Relaxed structures: Pm-3m Cu3Au(111) on P63/mmc Ru(0001)

1 cell of Cu3Au(111) on 4 of Ru(0001), with [1-10] along [11-20]; the film is strained by +2.5% and +2.5% in the plane and −1.8% along its normal. The learned potential PET-MAD placed the film on the substrate, for up to three pairs of terminations. DFT then relaxed up to 6 Å on each side of the interface, with the rest of the substrate held and the rest of the film rigid, and the same atoms of each slab alone.

The interface (6 Au, 18 Cu and 24 Ru atoms), relaxed in r2SCAN+rVV10:
48
Lattice="5.3983 0 0 -2.6992 4.6751 0 0 0 38.4" pbc="T T F"
Ru 0.001 1.557 7.561
Ru 2.7 1.557 7.561
Ru -1.349 3.895 7.561
Ru 1.35 3.895 7.561
Ru 1.35 0.779 9.613
Ru 4.049 0.779 9.613
Ru 0 3.117 9.613
Ru 2.699 3.117 9.613
Ru -0.001 1.557 11.765
Ru 2.699 1.557 11.765
Ru -1.35 3.895 11.765
Ru 1.349 3.895 11.765
Ru 1.338 0.783 13.9
Ru 4.039 0.783 13.899
Ru -0.011 3.122 13.892
Ru 2.689 3.123 13.9
Ru -0.005 1.562 16.023
Ru 2.693 1.561 16.024
Ru -1.355 3.898 16.026
Ru 1.343 3.897 16.023
Ru 1.338 0.777 18.077
Ru 4.049 0.777 18.077
Ru -0.007 3.12 18.091
Ru 2.694 3.126 18.077
Cu -0.013 1.602 20.26
Cu -1.328 3.882 20.258
Cu 1.305 3.884 20.26
Au 2.688 1.564 20.358
Au 5.391 0.004 22.364
Cu -1.343 2.349 22.403
Cu 1.331 2.348 22.404
Cu -0.007 4.664 22.404
Cu 1.346 0.773 24.498
Cu 4.061 0.772 24.498
Au 0.006 3.113 24.505
Cu 2.703 3.123 24.498
Cu 0.013 1.556 26.6
Au 2.712 1.551 26.601
Cu -1.335 3.888 26.599
Cu 1.358 3.887 26.6
Cu -1.319 2.34 28.691
Cu 1.345 2.342 28.69
Cu 0.011 4.648 28.692
Au -2.686 4.668 28.692
Cu 1.435 0.817 30.73
Cu 3.988 0.82 30.731
Cu 2.712 3.024 30.731
Au 0.015 3.113 30.837

The strained slab of Pm-3m Cu3Au(111) alone (6 Au and 18 Cu atoms), relaxed in r2SCAN+rVV10:
24
Lattice="5.3983 0 0 -2.6992 4.6751 0 0 0 24" pbc="T T F"
Au 2.68 1.57 6.729
Cu -0.02 1.652 6.82
Cu -1.3 3.868 6.815
Cu 1.258 3.867 6.82
Au 5.378 0.012 8.845
Cu 2.679 0.024 8.861
Cu 1.341 2.343 8.857
Cu 4.02 2.344 8.86
Cu 1.348 0.781 10.948
Au 0.002 3.117 10.947
Cu 2.698 3.119 10.948
Cu 4.05 0.78 10.953
Cu 0.003 1.563 13.045
Au 2.702 1.559 13.046
Cu -1.345 3.895 13.044
Cu 1.348 3.894 13.046
Au 0.004 0.001 15.138
Cu -1.329 2.348 15.137
Cu 1.335 2.35 15.136
Cu 0.001 4.656 15.137
Cu 1.425 0.824 17.176
Cu 3.978 0.827 17.177
Cu 2.702 3.032 17.177
Au 0.005 3.121 17.283
